Relaxed point defects in BeP2 (C2/c)

Each is one defect in a periodic cell, named by the atoms that it adds and removes. Nearby atoms may have rearranged, and its site needn't be the most stable one. Unless it was free, the lattice is the bulk crystal's, which may come from another functional.

One Be vacancy (Be23P48, charge +2), relaxed in r2SCAN+rVV10:
71
Lattice="0 -10.0198 0 7.5219 0 7.5006 -7.5088 -5.0099 7.5021" pbc="T T T"
P -0.588 -9.351 1.846
P -0.659 -4.38 1.784
P 1.789 -6.871 1.894
P 0.639 -10.663 3.107
P 3.123 -8.117 3.135
Be -1.733 -8.026 3.142
Be 2.968 -3.278 3.133
P -1.827 -3.121 3.117
Be 1.871 -9.408 4.293
Be -3.103 -4.396 4.286
P 4.254 -1.976 4.342
Be -0.603 -1.858 4.315
P -3.015 -9.29 4.385
P -0.434 -6.71 4.434
P 1.605 -4.592 4.417
P -4.313 -13.148 5.585
P -1.844 -10.661 5.631
P 3.12 -10.639 5.629
P 5.598 -8.157 5.636
P -4.37 -8.121 5.637
P 0.727 -8.142 5.649
P 3.098 -5.728 5.626
P -1.837 -5.544 5.667
P 0.537 -3.136 5.671
P -5.633 -4.352 6.841
Be -3.144 -11.89 6.898
Be -5.602 -9.419 6.905
P -0.637 -9.361 6.9
Be 4.397 -9.433 6.934
P -3.091 -6.885 6.913
P 4.322 -4.362 6.852
P 1.872 -1.899 6.913
Be 6.845 -1.863 6.863
Be 1.88 -6.906 6.999
Be -0.631 -4.382 7.03
Be -4.376 -5.599 8.04
Be 5.627 -5.627 8.01
Be -6.841 -13.144 8.057
P -1.902 -13.133 8.147
P -4.391 -10.704 8.133
P 5.677 -10.676 8.14
Be 0.632 -10.621 8.076
Be -1.864 -8.151 8.113
P 3.165 -8.161 8.131
P -6.881 -8.148 8.073
Be 3.149 -3.137 8.099
P 0.641 -5.66 8.17
P -5.596 -6.896 9.33
P 4.461 -6.871 9.348
P -0.596 -11.89 9.38
P -3.174 -9.387 9.378
P 1.898 -9.44 9.392
P -0.672 -6.906 9.425
P -3.153 -4.423 9.387
P 1.884 -4.348 9.402
P 4.342 -1.857 9.385
P -1.886 -10.663 10.637
P 3.171 -5.647 10.618
Be 0.63 -13.162 10.69
Be 3.214 -10.578 10.719
P 0.666 -8.136 10.664
Be -1.912 -5.663 10.71
Be -3.138 -11.906 11.822
P 1.897 -11.888 11.84
Be -0.633 -9.418 11.793
Be 1.926 -6.877 11.818
P -0.65 -4.4 11.87
P 0.647 -10.606 13.113
P -1.864 -8.167 13.081
P 0.662 -5.683 13.107
P -0.606 -11.909 14.369

One Be vacancy (Be23P48, charge -2), loosely relaxed in r2SCAN+rVV10:
71
Lattice="0 -10.0198 0 7.5219 0 7.5006 -7.5088 -5.0099 7.5021" pbc="T T T"
P 0.586 -3.137 0.601
P -0.627 -9.344 1.884
P -0.579 -4.451 1.917
P 1.814 -6.856 1.955
P 0.622 -10.662 3.119
P -1.851 -3.133 3.115
Be -1.874 -8.132 3.212
Be 3.068 -3.182 3.201
Be 1.872 -9.398 4.292
P -0.582 -6.84 4.3
P 1.802 -4.458 4.325
Be -3.113 -4.403 4.294
Be -0.602 -1.891 4.319
P 4.355 -1.902 4.346
P -3.117 -9.381 4.389
P -4.33 -13.15 5.603
P -1.865 -10.696 5.629
P 3.13 -10.597 5.625
P 0.645 -8.117 5.579
P 5.596 -8.131 5.65
P -1.854 -5.623 5.601
P 3.114 -5.648 5.606
P 0.616 -3.158 5.62
P -4.426 -8.148 5.66
Be -3.138 -11.889 6.934
P -0.623 -9.374 6.867
Be 4.405 -9.413 6.949
P -3.114 -6.885 6.902
Be 1.87 -6.882 6.904
P 6.911 -6.887 6.912
P -5.636 -4.352 6.882
Be -0.6 -4.408 6.925
P 4.387 -4.373 6.872
P 1.893 -1.879 6.897
Be 6.881 -1.866 6.931
Be -5.618 -9.418 6.969
Be 0.618 -10.627 8.049
P -1.881 -13.168 8.097
Be -6.844 -13.132 8.105
P -4.384 -10.696 8.143
P 5.646 -10.658 8.139
Be -1.867 -8.158 8.074
P 3.124 -8.133 8.101
P 0.64 -5.658 8.125
Be -4.391 -5.621 8.058
Be 5.652 -5.583 8.072
Be 3.158 -3.128 8.069
P -5.588 -6.896 9.347
P -0.579 -11.902 9.354
P -3.141 -9.354 9.368
P 1.889 -9.439 9.377
P -0.662 -6.896 9.397
P 4.445 -6.888 9.359
P -3.108 -4.451 9.38
P 1.885 -4.341 9.372
P 4.336 -1.87 9.406
P -4.366 -13.143 10.62
P -1.891 -10.659 10.617
P 3.138 -5.647 10.62
Be 0.612 -13.163 10.679
Be 3.147 -10.618 10.711
P 0.649 -8.133 10.653
Be -1.862 -5.634 10.711
Be -3.127 -11.891 11.826
Be -0.634 -9.414 11.799
Be 1.912 -6.88 11.831
P 1.872 -11.907 11.855
P -0.611 -4.375 11.89
P 0.632 -10.598 13.134
P -1.829 -8.133 13.111
P 0.642 -5.674 13.137

One Be vacancy (Be23P48, charge +1, atomic moments summing to 0.6 μB), loosely relaxed in r2SCAN+rVV10:
71
Lattice="0 -10.0198 0 7.5219 0 7.5006 -7.5088 -5.0099 7.5021" pbc="T T T"
P -0.656 -4.4 1.835
P -0.604 -9.347 1.862
P 1.807 -6.849 1.931
P 0.631 -10.659 3.115
Be 3.018 -3.244 3.14
P -1.848 -3.117 3.125
Be -1.788 -8.064 3.16
Be 1.877 -9.401 4.286
Be -3.115 -4.397 4.297
P 4.29 -1.957 4.342
Be -0.609 -1.866 4.316
P -3.061 -9.323 4.392
P -0.524 -6.765 4.401
P 1.671 -4.552 4.372
P -4.319 -13.146 5.597
P -1.844 -10.667 5.627
P 3.125 -10.628 5.622
P -4.397 -8.132 5.647
P 0.713 -8.119 5.618
P 5.599 -8.147 5.642
P 3.116 -5.698 5.606
P 0.558 -3.148 5.646
P -1.854 -5.575 5.659
Be -3.136 -11.888 6.912
Be -5.616 -9.426 6.938
P -0.628 -9.357 6.88
Be 4.399 -9.43 6.937
P -3.117 -6.897 6.922
P 6.905 -6.896 6.888
P 4.342 -4.361 6.856
P -5.636 -4.347 6.865
P 1.875 -1.9 6.896
Be 6.859 -1.868 6.894
Be 1.88 -6.895 6.963
Be -0.621 -4.398 6.995
Be 5.627 -5.615 8.029
Be -6.836 -13.129 8.087
P -1.886 -13.145 8.122
P -4.378 -10.705 8.128
P 5.667 -10.668 8.141
Be 0.633 -10.621 8.058
P -6.893 -8.152 8.095
Be -1.856 -8.151 8.096
P 3.153 -8.151 8.117
Be -4.382 -5.604 8.052
Be 3.148 -3.135 8.087
P 0.648 -5.657 8.154
P -5.601 -6.896 9.343
P -0.586 -11.894 9.365
P -3.159 -9.379 9.372
P 1.894 -9.44 9.381
P -0.665 -6.901 9.411
P 4.451 -6.881 9.352
P -3.127 -4.437 9.382
P 1.887 -4.347 9.394
P 4.334 -1.859 9.388
P -4.366 -13.134 10.621
P -1.878 -10.661 10.623
P 3.161 -5.65 10.622
Be 0.628 -13.162 10.685
Be 3.188 -10.592 10.714
P 0.662 -8.135 10.656
Be -1.887 -5.654 10.706
Be -3.126 -11.906 11.818
Be -0.63 -9.418 11.795
Be 1.916 -6.877 11.825
P 1.886 -11.895 11.852
P -0.636 -4.392 11.882
P 0.64 -10.604 13.124
P -1.847 -8.154 13.09
P 0.66 -5.677 13.124

One Be vacancy (Be23P48, charge -1, atomic moments summing to 0.6 μB), loosely relaxed in r2SCAN+rVV10:
71
Lattice="0 -10.0198 0 7.5219 0 7.5006 -7.5088 -5.0099 7.5021" pbc="T T T"
P 0.578 -3.144 0.588
P -0.612 -9.343 1.869
P 1.832 -6.86 1.948
P -0.609 -4.446 1.901
P 0.621 -10.664 3.113
P -1.863 -3.125 3.108
Be -1.826 -8.086 3.177
Be 3.027 -3.228 3.161
Be 1.88 -9.407 4.283
Be -3.122 -4.391 4.29
Be -0.613 -1.882 4.307
P 4.315 -1.944 4.34
P -3.08 -9.341 4.392
P -0.553 -6.802 4.368
P 1.744 -4.53 4.361
P -4.329 -13.144 5.602
P -1.856 -10.68 5.625
P 3.124 -10.616 5.619
P 0.692 -8.117 5.599
P 5.598 -8.139 5.649
P 3.127 -5.682 5.616
P -1.862 -5.584 5.63
P 0.578 -3.153 5.628
P -4.415 -8.137 5.655
Be -3.136 -11.887 6.927
P -0.623 -9.362 6.87
Be 4.402 -9.42 6.943
P -3.112 -6.889 6.911
Be 1.882 -6.887 6.944
P 6.912 -6.888 6.903
P -5.635 -4.352 6.875
P 4.373 -4.367 6.87
P 1.887 -1.896 6.892
Be 6.871 -1.865 6.921
Be -5.619 -9.417 6.96
Be -0.606 -4.402 6.965
Be 0.624 -10.626 8.047
P -1.885 -13.157 8.105
Be -6.837 -13.126 8.095
P -4.382 -10.695 8.127
P 5.647 -10.655 8.137
Be -1.86 -8.152 8.083
P 3.137 -8.143 8.114
P 0.645 -5.656 8.144
Be -4.39 -5.618 8.056
Be 5.643 -5.587 8.052
Be 3.153 -3.13 8.075
P -5.604 -6.91 9.338
P -0.581 -11.896 9.354
P -3.147 -9.367 9.365
P 1.893 -9.445 9.38
P -0.662 -6.898 9.406
P 4.451 -6.876 9.352
P -3.109 -4.454 9.379
P 1.889 -4.338 9.384
P 4.33 -1.859 9.4
P -4.358 -13.149 10.619
P -1.886 -10.658 10.618
P 3.142 -5.648 10.623
Be 0.616 -13.157 10.682
Be 3.169 -10.597 10.715
P 0.654 -8.135 10.652
Be -1.879 -5.65 10.712
Be -3.115 -11.904 11.821
Be -0.633 -9.413 11.797
Be 1.911 -6.877 11.829
P 1.88 -11.894 11.855
P -0.62 -4.383 11.883
P 0.633 -10.594 13.13
P -1.84 -8.139 13.101
P 0.643 -5.673 13.133

One P vacancy (Be24P47, charge +1), loosely relaxed in r2SCAN+rVV10:
71
Lattice="0 -10.0198 0 7.5219 0 7.5006 -7.5088 -5.0099 7.5021" pbc="T T T"
P -0.626 -9.365 1.85
P 1.831 -6.896 1.884
P -0.644 -4.423 1.888
P 0.625 -10.659 3.099
Be -1.902 -8.157 3.116
P 3.137 -8.12 3.148
Be 0.637 -5.634 3.183
P -1.862 -3.089 3.163
Be 3.109 -3.143 3.162
Be 1.826 -9.395 4.306
Be -3.133 -4.392 4.284
P -0.649 -6.971 4.387
P 1.865 -4.384 4.372
Be -0.62 -1.807 4.362
P -3.027 -9.397 4.474
P -4.301 -13.121 5.599
P 3.131 -10.583 5.599
P 0.572 -8.208 5.628
P -4.405 -8.143 5.638
P 5.597 -8.14 5.643
P 3.108 -5.691 5.61
P -1.867 -5.595 5.604
P 0.566 -3.132 5.629
P -1.721 -10.521 5.754
Be -3.109 -11.851 6.93
Be 4.399 -9.417 6.937
P -3.083 -6.911 6.875
Be 1.811 -6.92 6.913
P 6.908 -6.887 6.896
P -5.61 -4.36 6.864
Be -0.61 -4.409 6.948
P 4.352 -4.366 6.851
P 1.88 -1.863 6.854
Be 6.878 -1.88 6.914
Be -5.621 -9.411 6.951
Be 5.62 -5.602 8.041
Be -6.859 -13.161 8.059
P -1.893 -13.142 8.092
P -4.368 -10.668 8.119
P 5.65 -10.671 8.111
P -6.9 -8.15 8.104
Be -1.913 -8.11 8.143
P 3.116 -8.132 8.077
P 0.638 -5.658 8.126
Be -4.372 -5.625 8.051
Be 3.139 -3.129 8.067
Be 0.725 -10.728 8.174
P -5.591 -6.894 9.344
P 4.426 -6.887 9.331
P -0.6 -11.9 9.358
P -3.126 -9.378 9.375
P 1.907 -9.41 9.388
P -0.642 -6.91 9.395
P -3.134 -4.422 9.383
P 1.879 -4.344 9.364
P 4.351 -1.879 9.387
P -1.877 -10.66 10.632
P 3.139 -5.642 10.603
Be 0.64 -13.155 10.68
Be 3.201 -10.627 10.705
P 0.659 -8.129 10.667
Be -1.86 -5.617 10.702
Be -3.114 -11.893 11.828
Be -0.623 -9.412 11.803
P -3.148 -6.9 11.842
Be 1.924 -6.866 11.822
P 1.897 -11.891 11.859
P -0.601 -4.369 11.886
P 0.641 -10.597 13.129
P -1.838 -8.141 13.095
P 0.66 -5.673 13.128

One P vacancy (Be24P47, charge -1), loosely relaxed in r2SCAN+rVV10:
71
Lattice="0 -10.0198 0 7.5219 0 7.5006 -7.5088 -5.0099 7.5021" pbc="T T T"
P 0.613 -3.123 0.617
P -0.629 -9.34 1.893
P 1.825 -6.888 1.912
P -0.625 -4.416 1.902
Be 3.135 -3.145 3.145
P 0.604 -10.631 3.162
Be -1.874 -8.166 3.248
P 3.131 -8.135 3.165
Be 0.626 -5.632 3.237
P -1.862 -3.093 3.18
Be -3.131 -4.403 4.297
P -3.09 -9.432 4.438
Be 1.818 -9.346 4.378
P -0.567 -6.954 4.424
P 1.9 -4.369 4.374
Be -0.671 -1.789 4.418
P -4.352 -13.165 5.595
P 3.141 -10.583 5.605
P -4.424 -8.156 5.62
P 5.598 -8.145 5.633
P 3.157 -5.66 5.624
P -1.858 -5.615 5.604
P 0.577 -3.126 5.627
P -1.876 -10.617 5.835
P 0.65 -8.158 5.805
Be -3.179 -11.917 6.885
Be 4.411 -9.414 6.948
P -3.067 -6.948 6.864
Be 1.911 -6.85 6.889
P 6.91 -6.89 6.898
P -5.635 -4.393 6.857
Be -0.609 -4.413 6.94
P 4.387 -4.335 6.864
Be 6.882 -1.863 6.928
P 1.867 -1.838 6.869
Be -5.614 -9.409 6.954
Be -1.765 -8.283 7.917
Be 0.6 -10.581 8.008
Be -4.365 -5.652 8.049
Be -6.862 -13.171 8.08
P -1.916 -13.159 8.072
P -4.384 -10.697 8.118
P 5.654 -10.658 8.141
P 3.149 -8.106 8.088
P 0.664 -5.651 8.107
Be 5.63 -5.601 8.064
Be 3.138 -3.107 8.073
P -0.599 -11.868 9.294
P -3.094 -9.37 9.31
P 1.877 -9.414 9.331
P -0.651 -6.942 9.32
P -5.599 -6.87 9.381
P 4.459 -6.898 9.383
P -3.13 -4.426 9.379
P 1.883 -4.335 9.37
P 4.347 -1.872 9.405
Be 0.615 -13.141 10.649
P -1.881 -10.657 10.602
P 0.653 -8.129 10.629
P 3.14 -5.64 10.615
Be 3.152 -10.615 10.709
Be -1.857 -5.642 10.661
Be -3.104 -11.887 11.818
P 1.868 -11.906 11.844
Be -0.621 -9.41 11.785
P -3.129 -6.898 11.844
Be 1.91 -6.876 11.813
P -0.61 -4.375 11.854
P 0.633 -10.597 13.123
P -1.809 -8.126 13.103
P 0.628 -5.689 13.111

One P vacancy (Be24P47, charge -3), relaxed in r2SCAN+rVV10:
71
Lattice="0 -10.0198 0 7.5219 0 7.5006 -7.5088 -5.0099 7.5021" pbc="T T T"
Be 0.591 -8.147 0.59
P -0.091 -4.292 0.944
P -0.644 -9.351 1.932
P 1.833 -6.875 1.871
Be 0.571 -5.392 2.899
P 0.677 -10.635 3.132
Be 3.078 -3.044 3.115
Be -1.932 -8.119 3.204
P -1.887 -3.112 3.234
Be 1.878 -9.376 4.297
P -0.648 -6.779 4.254
Be -3.155 -4.35 4.319
P 1.84 -4.306 4.293
Be -0.633 -1.835 4.299
P -3.18 -9.341 4.452
P 0.67 -8.049 5.545
P -4.361 -13.157 5.615
P -1.857 -10.652 5.62
P 3.156 -10.593 5.638
P 5.608 -8.219 5.604
P -1.905 -5.565 5.62
P 3.102 -5.641 5.554
P 0.573 -3.1 5.628
P -4.52 -8.145 5.752
P -0.618 -9.295 6.846
P 6.87 -6.926 6.85
P 4.36 -4.374 6.837
Be -3.124 -11.882 6.91
Be 1.897 -6.866 6.892
P -3.138 -6.849 6.925
Be -0.602 -4.398 6.936
P -5.653 -4.346 6.918
P 1.909 -1.873 6.906
Be 4.474 -9.48 6.973
Be -5.861 -9.523 7.085
Be 7.012 -2.226 7.292
Be 0.645 -10.567 8.036
Be 5.723 -5.564 7.953
P -1.86 -13.126 8.108
P -4.368 -10.672 8.107
Be -1.867 -8.119 8.07
P 3.197 -8.115 8.087
P 0.656 -5.662 8.116
Be -4.365 -5.543 8.106
Be 3.183 -3.122 8.094
P 5.725 -10.769 8.194
P -5.614 -6.808 9.273
P 4.499 -6.815 9.342
P -0.54 -11.868 9.361
P 1.918 -9.399 9.368
P -3.145 -9.335 9.363
P -0.661 -6.885 9.387
P -3.079 -4.409 9.383
P 1.898 -4.351 9.371
P 4.358 -1.894 9.482
P -4.354 -13.126 10.633
P -1.876 -10.638 10.61
P 3.141 -5.646 10.637
Be 0.623 -13.218 10.684
Be 3.145 -10.613 10.704
P 0.653 -8.113 10.651
Be -1.844 -5.639 10.712
P 1.872 -11.95 11.806
Be -3.098 -11.899 11.805
Be -0.619 -9.412 11.799
P -3.11 -6.91 11.868
Be 1.912 -6.878 11.856
P -0.567 -4.485 11.922
P 0.629 -10.662 13.086
P -1.787 -8.152 13.156
P 0.66 -5.783 13.255

One interstitial Be atom (Be25P48, charge -2), loosely relaxed in r2SCAN+rVV10:
73
Lattice="0 -10.0198 0 7.5219 0 7.5006 -7.5088 -5.0099 7.5021" pbc="T T T"
P -0.615 -9.381 1.864
P 1.864 -6.913 1.878
P -0.624 -4.449 1.868
P 0.631 -10.679 3.122
Be -1.884 -8.197 3.146
P -1.873 -3.139 3.137
P 3.153 -8.157 3.152
Be 0.657 -5.645 3.185
Be 3.122 -3.117 3.178
Be 1.929 -9.455 4.297
P -0.61 -6.98 4.298
Be -3.138 -4.437 4.294
Be -0.599 -1.904 4.319
P -3.113 -9.42 4.378
P 1.897 -4.37 4.363
P -4.305 -13.151 5.623
P -1.862 -10.723 5.628
P 3.175 -10.589 5.595
P 0.702 -8.177 5.588
P -1.884 -5.705 5.556
P 3.12 -5.675 5.629
P 0.491 -3.257 5.631
P -4.435 -8.196 5.651
P 5.596 -8.146 5.654
Be -0.672 -4.586 6.848
Be -3.122 -11.94 6.922
P -0.633 -9.373 6.859
Be 4.416 -9.428 6.9
P -3.135 -6.926 6.882
Be 1.896 -6.906 6.917
P -5.631 -4.37 6.863
P 4.37 -4.342 6.869
Be 6.882 -1.872 6.937
Be -5.606 -9.462 6.956
P 1.508 -2.182 7.221
P -2.012 -3.365 7.934
Be 5.632 -5.602 8.04
Be -6.861 -13.166 8.068
P -4.345 -10.697 8.119
P 5.653 -10.675 8.121
Be 0.62 -10.52 8.102
P -6.896 -8.171 8.096
Be -1.864 -8.155 8.069
P 3.195 -8.116 8.088
Be -4.427 -5.654 8.052
P 0.657 -5.701 8.103
Be 3.12 -3.184 8.107
Be -0.152 -12.781 8.517
P 1.945 -9.414 9.347
P -5.598 -6.917 9.349
P -3.145 -9.347 9.376
P -0.635 -6.905 9.377
P 4.477 -6.876 9.358
P -3.165 -4.505 9.367
P 1.87 -4.357 9.375
P 4.343 -1.896 9.377
P -0.19 -11.336 9.914
P 0.657 -8.144 10.64
P 3.132 -5.7 10.646
Be 0.655 -13.163 10.733
Be 3.155 -10.648 10.69
Be -1.844 -5.637 10.675
P -1.983 -10.555 10.758
P -3.116 -6.854 11.829
Be 1.912 -6.92 11.835
Be -3.132 -11.917 11.855
P 1.902 -11.936 11.857
Be -0.654 -9.346 11.864
P -0.62 -4.371 11.867
P 0.651 -10.608 13.128
P -1.845 -8.079 13.135
P 0.64 -5.68 13.116
P -0.582 -11.9 14.396

One interstitial Be atom (Be25P48, charge -1, atomic moments summing to 0.4 μB), loosely relaxed in r2SCAN+rVV10:
73
Lattice="0 -10.0198 0 7.5219 0 7.5006 -7.5088 -5.0099 7.5021" pbc="T T T"
P -0.633 -9.377 1.867
P 1.853 -6.928 1.893
P -0.623 -4.458 1.872
P 0.614 -10.684 3.112
P -1.867 -3.149 3.144
Be -1.902 -8.194 3.157
Be 0.644 -5.659 3.191
Be 3.107 -3.147 3.172
Be 1.879 -9.445 4.288
P -0.628 -6.974 4.308
Be -3.146 -4.428 4.292
Be -0.607 -1.9 4.321
P -3.125 -9.417 4.38
P 1.89 -4.394 4.361
P 4.365 -1.893 4.357
P -4.307 -13.164 5.632
P -1.873 -10.723 5.629
P 3.11 -10.624 5.63
P -4.436 -8.179 5.647
P 0.684 -8.175 5.593
P -1.875 -5.671 5.558
P 3.126 -5.691 5.627
P 0.56 -3.198 5.637
P 5.589 -8.162 5.653
Be -3.126 -11.938 6.927
P -0.636 -9.392 6.865
Be 4.394 -9.433 6.946
P -3.118 -6.92 6.881
Be 1.883 -6.909 6.916
P 6.912 -6.91 6.907
Be -0.65 -4.53 6.87
P -5.633 -4.383 6.868
P 4.373 -4.366 6.875
Be 6.882 -1.873 6.944
Be -5.618 -9.461 6.958
P 1.809 -1.947 6.963
P -1.981 -13.34 7.969
Be -4.417 -5.661 8.048
Be 5.632 -5.615 8.049
Be -6.865 -13.185 8.074
P -4.359 -10.708 8.125
P 5.644 -10.685 8.132
Be 0.652 -10.561 8.066
P -6.9 -8.172 8.102
Be -1.865 -8.165 8.069
P 3.175 -8.11 8.102
P 0.628 -5.707 8.102
Be 3.133 -3.161 8.08
Be -0.095 -12.777 8.549
P 1.822 -4.325 9.332
P -3.15 -9.355 9.365
P 1.93 -9.425 9.356
P -5.597 -6.921 9.351
P -0.66 -6.917 9.393
P 4.465 -6.87 9.363
P -3.15 -4.503 9.36
P 4.343 -1.906 9.394
P -0.117 -11.31 9.932
P 0.65 -8.147 10.647
P 3.119 -5.664 10.616
P -4.347 -13.182 10.652
Be 0.641 -13.18 10.74
Be 3.143 -10.655 10.701
P -1.97 -10.57 10.718
Be -1.874 -5.641 10.695
Be -3.12 -11.923 11.842
Be 1.907 -6.9 11.82
P 1.896 -11.949 11.869
Be -0.655 -9.367 11.853
P -0.627 -4.388 11.873
P 0.629 -10.624 13.132
P -1.84 -8.101 13.149
P 0.637 -5.689 13.12

One interstitial P atom (Be24P49, charge +1), loosely relaxed in r2SCAN+rVV10:
73
Lattice="0 -10.0198 0 7.5219 0 7.5006 -7.5088 -5.0099 7.5021" pbc="T T T"
P 0.595 -3.112 0.628
P 1.265 -6.25 1.507
P -0.614 -9.342 1.887
P -0.711 -4.348 1.924
P 0.634 -10.654 3.127
Be -1.89 -8.166 3.195
Be 3.138 -3.12 3.204
P -1.916 -3.044 3.175
Be 0.52 -5.474 3.315
Be 1.9 -9.429 4.284
Be -3.13 -4.399 4.298
P -3.106 -9.405 4.406
P -0.64 -6.9 4.357
P 1.917 -4.354 4.396
Be -0.612 -1.852 4.353
P -4.347 -13.17 5.597
P 3.164 -10.605 5.625
P 5.585 -8.173 5.592
P -4.401 -8.102 5.607
P 0.704 -8.136 5.586
P 3.149 -5.706 5.61
P -1.864 -5.587 5.633
P -1.88 -10.7 5.695
P 0.611 -3.123 5.65
Be -5.677 -9.324 6.842
P -0.588 -9.373 6.87
Be 4.422 -9.411 6.939
P -3.092 -6.902 6.898
Be 1.895 -6.9 6.92
P 6.864 -6.905 6.851
P -5.617 -4.411 6.879
Be -0.551 -4.43 6.93
P 4.387 -4.394 6.867
P 1.924 -1.879 6.894
Be 6.878 -1.873 6.932
Be -3.182 -11.994 7.009
Be -6.978 -13.204 7.962
Be 0.654 -10.629 8.045
P -1.807 -13.224 8.147
P 5.66 -10.652 8.132
P -4.375 -10.45 8.135
P 3.147 -8.153 8.099
Be -1.811 -8.144 8.066
P 0.678 -5.677 8.13
Be -4.334 -5.649 8.086
Be 5.624 -5.623 8.068
Be 3.17 -3.141 8.061
P -4.711 -12.678 8.758
P -0.527 -11.913 9.353
P 1.929 -9.466 9.37
P -3.053 -9.306 9.437
P -5.572 -6.895 9.371
P -0.582 -6.95 9.401
P 4.449 -6.907 9.363
P -2.885 -4.646 9.427
P 1.911 -4.344 9.357
P 4.326 -1.844 9.385
P -1.831 -10.671 10.623
P 0.713 -8.171 10.644
P 3.155 -5.639 10.607
P -4.106 -13.332 10.69
Be 0.649 -13.183 10.669
Be 3.159 -10.626 10.71
Be -1.702 -5.756 10.761
Be -3.054 -11.885 11.815
P 1.885 -11.924 11.839
Be -0.594 -9.413 11.797
Be 1.933 -6.87 11.791
P -3.091 -6.917 11.876
P -0.561 -4.393 11.882
P 0.638 -10.63 13.104
P -1.806 -8.168 13.127
P 0.646 -5.717 13.118

One interstitial P atom (Be24P49, charge -1), loosely relaxed in r2SCAN+rVV10:
73
Lattice="0 -10.0198 0 7.5219 0 7.5006 -7.5088 -5.0099 7.5021" pbc="T T T"
P -0.117 -3.915 0.265
P -0.572 -9.337 1.876
P 1.85 -6.879 1.905
P -0.785 -4.622 2.102
P 0.63 -10.585 3.203
Be -1.841 -8.149 3.153
P -1.877 -3.093 3.235
Be 3.149 -3.146 3.208
Be 0.678 -5.656 3.268
P -3.058 -9.385 4.324
Be 1.908 -9.359 4.345
Be -3.136 -4.404 4.335
P -0.6 -6.921 4.374
P 1.916 -4.369 4.388
Be -0.571 -1.859 4.355
P -4.336 -13.15 5.606
P -1.856 -10.675 5.622
P 3.178 -10.595 5.62
P -4.372 -8.178 5.604
P 0.692 -8.127 5.647
P 5.632 -8.137 5.622
P 3.174 -5.666 5.629
P -1.849 -5.601 5.635
P 0.625 -3.125 5.655
Be -3.14 -11.864 6.917
Be -5.574 -9.431 6.924
P -0.612 -9.373 6.882
Be 4.466 -9.435 6.949
P -3.089 -6.883 6.902
Be 1.909 -6.884 6.934
P -5.64 -4.362 6.853
Be -0.578 -4.395 6.949
P 4.429 -4.352 6.859
P 1.943 -1.87 6.902
Be 6.923 -1.839 6.903
P -6.132 -7.372 7.748
Be 0.646 -10.614 8.037
Be -6.838 -13.146 8.064
P -1.839 -13.093 8.081
P 3.136 -8.185 8.095
Be -1.84 -8.136 8.073
P 0.673 -5.656 8.118
Be 5.583 -5.697 8.059
Be -4.305 -5.529 8.054
Be 3.2 -3.14 8.064
P 5.719 -10.685 8.153
P -4.36 -10.638 8.154
P -0.533 -11.851 9.331
P 4.425 -6.939 9.342
P -3.059 -4.365 9.345
P 1.897 -9.46 9.369
P -3.104 -9.325 9.385
P -0.633 -6.884 9.384
P 1.921 -4.342 9.354
P 4.39 -1.893 9.395
P -5.387 -6.688 9.56
Be 0.645 -13.145 10.607
P -1.839 -10.63 10.619
P 0.681 -8.122 10.638
P 3.159 -5.649 10.614
P -4.325 -13.12 10.65
Be 3.185 -10.639 10.683
Be -1.848 -5.598 10.666
Be -3.068 -11.869 11.824
P 1.908 -11.948 11.79
Be -0.585 -9.397 11.793
P -3.118 -6.891 11.817
Be 1.929 -6.869 11.82
P -0.596 -4.319 11.793
P 0.706 -10.628 13.071
P -1.791 -8.09 13.074
P 0.604 -5.631 13.051
P -0.573 -11.898 14.384

One interstitial P atom (Be24P49, charge +2, atomic moments summing to 0.5 μB), loosely relaxed in r2SCAN+rVV10:
73
Lattice="0 -10.0198 0 7.5219 0 7.5006 -7.5088 -5.0099 7.5021" pbc="T T T"
P 0.584 -3.148 0.591
P -0.649 -9.338 1.861
P 1.794 -6.9 1.9
P -0.638 -4.431 1.877
P 0.586 -10.641 3.111
P -1.866 -3.123 3.147
Be -1.908 -8.146 3.169
P 3.122 -8.103 3.159
Be 0.615 -5.615 3.195
Be 2.991 -3.173 3.191
Be 1.842 -9.398 4.278
P -0.648 -6.895 4.336
Be -3.142 -4.396 4.283
Be -0.614 -1.868 4.309
P -3.128 -9.377 4.37
P 1.858 -4.397 4.421
P 4.382 -1.87 4.468
P -4.349 -13.152 5.582
P -1.888 -10.693 5.604
P -4.434 -8.153 5.632
P 0.666 -8.119 5.59
P 3.158 -5.679 5.632
P -1.867 -5.576 5.605
P 3.068 -10.541 5.667
P 5.588 -8.127 5.66
P 0.572 -3.108 5.654
P -0.603 -9.408 6.828
P -3.127 -6.87 6.85
Be -3.146 -11.905 6.886
Be -5.648 -9.413 6.924
Be 1.889 -6.891 6.903
P 6.905 -6.876 6.901
Be -0.619 -4.388 6.939
P 4.378 -4.366 6.888
P -5.648 -4.348 6.86
P 1.893 -1.881 6.911
Be 6.879 -1.856 6.936
Be 4.405 -9.402 6.963
Be -1.842 -8.186 7.967
Be -4.405 -5.598 8.035
Be -6.891 -13.161 8.067
P -1.885 -13.122 8.088
P -4.448 -10.737 8.073
P 5.642 -10.662 8.133
Be 0.625 -10.617 8.057
P 3.123 -8.13 8.101
P 0.702 -5.593 8.092
Be 5.628 -5.617 8.057
Be 3.166 -3.116 8.083
P -0.561 -11.902 9.339
P -3.142 -9.48 9.33
P -5.644 -6.866 9.327
P 4.433 -6.883 9.348
P 1.908 -9.448 9.362
P -0.515 -6.892 9.371
P -3.15 -4.358 9.357
P 1.911 -4.313 9.387
P 4.353 -1.875 9.399
P -2.75 -7.232 9.776
P -1.862 -10.691 10.617
P 3.14 -5.646 10.611
Be 0.623 -13.153 10.671
Be 3.152 -10.631 10.699
P 0.695 -8.155 10.669
Be -1.848 -5.478 10.728
Be -3.109 -11.893 11.83
P 1.87 -11.901 11.841
Be -0.636 -9.409 11.779
Be 1.922 -6.861 11.827
P -0.581 -4.34 11.924
P 0.619 -10.603 13.109
P -1.799 -8.169 13.141
P 0.645 -5.686 13.136
